Relaxed surfaces of La2Pd6B (R-3m)

Miller indices refer to the conventional cell with roughly a = 6.2 Å, c = 14.3 Å. A slab's termination, or an adsorbate's site, needn't be the most stable one. Unless it was free, the lattice is the bulk crystal's, which may come from another functional.

A (10-11) slab (3 B, 6 La and 18 Pd atoms), relaxed in r2SCAN:
27
Lattice="5.9123 0 0 -2.6444 5.288 0 0 0 28.3687" pbc="T T F"
La 0.269 3.488 7.719
Pd 4.558 0.837 7.902
Pd 1.608 0.861 8.005
Pd 3.218 3.465 8.005
B -2.583 5.25 9.185
La 3.233 1.656 10.376
Pd 0.27 1.764 10.489
Pd -1.068 4.314 10.472
Pd 1.811 4.258 10.489
Pd 1.794 2.545 12.89
Pd -1.125 2.596 12.925
Pd 0.443 5.133 12.925
La -2.505 5.202 12.93
B 3.268 1.634 14.184
Pd 1.749 0.672 15.444
La 0.484 3.354 15.438
Pd 3.449 3.423 15.444
Pd 4.742 0.723 15.479
Pd 0.354 1.504 17.88
Pd -0.953 4.243 17.897
Pd 2.081 4.299 17.88
La 3.303 1.613 17.992
B 0.562 3.307 19.183
Pd -0.985 2.408 20.363
Pd 0.674 5.092 20.363
Pd 1.978 2.431 20.467
La -2.29 5.069 20.65

A (0001) slab (3 B, 6 La and 18 Pd atoms), relaxed in r2SCAN:
27
Lattice="6.2163 0 0 -3.1081 5.3835 0 0 0 27.5259" pbc="T T F"
La 0 0 7.649
Pd 3.108 0.024 7.954
Pd 1.575 2.679 7.954
Pd 4.641 2.679 7.954
B 0 3.589 9.08
Pd 0 1.679 10.222
La 3.108 1.794 10.245
Pd -1.654 4.544 10.222
Pd 1.654 4.544 10.222
La 0 3.589 12.516
Pd 1.494 0.862 12.606
Pd 4.723 0.862 12.606
Pd 3.108 3.659 12.606
B 3.108 1.794 13.763
Pd -1.494 2.727 14.92
Pd 1.494 2.727 14.92
Pd 0 5.314 14.92
La 0 0 15.01
La 3.108 1.794 17.281
Pd 0 1.91 17.304
Pd -1.454 4.428 17.304
Pd 1.454 4.428 17.304
B 0 0 18.446
Pd 1.575 0.909 19.572
Pd 4.641 0.909 19.572
Pd 3.108 3.564 19.572
La 0 3.589 19.877

A (21-31) slab (6 B, 12 La and 36 Pd atoms), relaxed in r2SCAN:
54
Lattice="5.9123 0 0 2.0208 13.2053 0 0 0 28.8802" pbc="T T F"
Pd 4.096 4.957 8.135
Pd 1.232 5.057 8.179
La 5.789 2.569 8.891
Pd 2.815 2.617 9.213
B 2.676 4.759 9.644
La 5.427 6.856 9.782
Pd 1.445 0.253 9.963
Pd 4.389 0.328 10.04
Pd 2.467 6.881 10.055
La 5.073 11.109 10.685
Pd 2.127 11.082 10.895
Pd 1.1 4.407 11.096
Pd 4.223 4.389 11.11
B 2.027 13.146 11.487
Pd 6.747 8.643 11.742
Pd 3.787 8.711 11.768
La 2.755 1.974 12.046
Pd 5.716 2.067 12.085
La 2.528 6.241 12.93
Pd 5.495 6.195 12.882
Pd 6.414 12.825 13.01
Pd 3.527 12.795 13.062
B 5.288 8.309 13.333
La 2.126 10.366 13.808
Pd 5.073 10.428 13.767
Pd 1.154 3.836 13.98
Pd 4.137 3.773 13.971
Pd 6.779 7.907 14.9
Pd 3.796 7.969 14.909
Pd 2.86 1.315 15.113
La 5.807 1.376 15.072
B 2.645 3.433 15.548
Pd 6.427 12.152 15.819
Pd 3.54 12.123 15.87
Pd 2.438 5.547 15.998
La 5.405 5.502 15.95
Pd 2.217 9.675 16.796
La 5.178 9.768 16.834
Pd 4.146 3.031 17.112
Pd 1.186 3.099 17.139
B 2.015 11.801 17.393
Pd 6.833 7.335 17.784
Pd 3.71 7.353 17.771
Pd 5.806 0.66 17.985
La 2.86 0.633 18.195
Pd 5.466 4.861 18.825
Pd 3.544 11.414 18.84
Pd 6.488 11.49 18.917
La 2.506 4.886 19.099
B 5.257 6.983 19.236
Pd 5.118 9.125 19.667
La 2.144 9.173 19.989
Pd 6.701 6.685 20.702
Pd 3.837 6.785 20.745
